Relaxed surfaces of HfTa4As5 (R3m)

Miller indices refer to the conventional cell with roughly a = 3.5 Å, c = 51.2 Å. A slab's termination, or an adsorbate's site, needn't be the most stable one. Unless it was free, the lattice is the bulk crystal's, which may come from another functional.

A (10-11) slab (20 As, 4 Hf and 16 Ta atoms), relaxed in r2SCAN+rVV10 with the first 18 atoms held:
40
Lattice="3.4427 0 0 -1.7213 17.2516 0 0 0 25.8081" pbc="T T F"
As 0 12.114 10.671
As 0 8.715 10.867
As 0 5.31 11.064
As 0 1.921 11.259
Ta 1.721 13.874 11.565
Ta 1.721 10.484 11.761
Ta 1.721 7.073 11.957
Ta 1.721 3.664 12.154
Hf 1.721 0.181 12.355
As 1.721 15.658 13.453
As 1.721 12.286 13.648
As 1.721 8.887 13.844
As 1.721 5.482 14.04
As 1.721 2.093 14.236
Ta 0 14.046 14.541
Ta 0 10.656 14.737
Ta 0 7.244 14.934
Ta 0 3.836 15.131
As 1.721 15.242 7.303
As 1.721 11.928 7.654
As 1.721 8.527 7.859
As 1.721 5.119 8.04
As 1.721 1.755 8.163
Ta 0 13.76 8.578
Ta 0 10.321 8.817
Ta 0 6.904 9.012
Hf 1.721 17.201 9.035
Ta 0 3.488 9.198
As 0 15.56 10.422
Hf 0 0.426 15.243
Ta 1.721 12.158 16.41
Ta 1.721 8.926 16.546
Ta 1.721 15.198 16.465
Ta 1.721 5.666 16.769
Hf 1.721 2.363 17.011
As 0 17.045 17.31
As 0 10.587 17.601
As 0 13.691 17.628
As 0 7.374 17.777
As 0 4.092 17.965
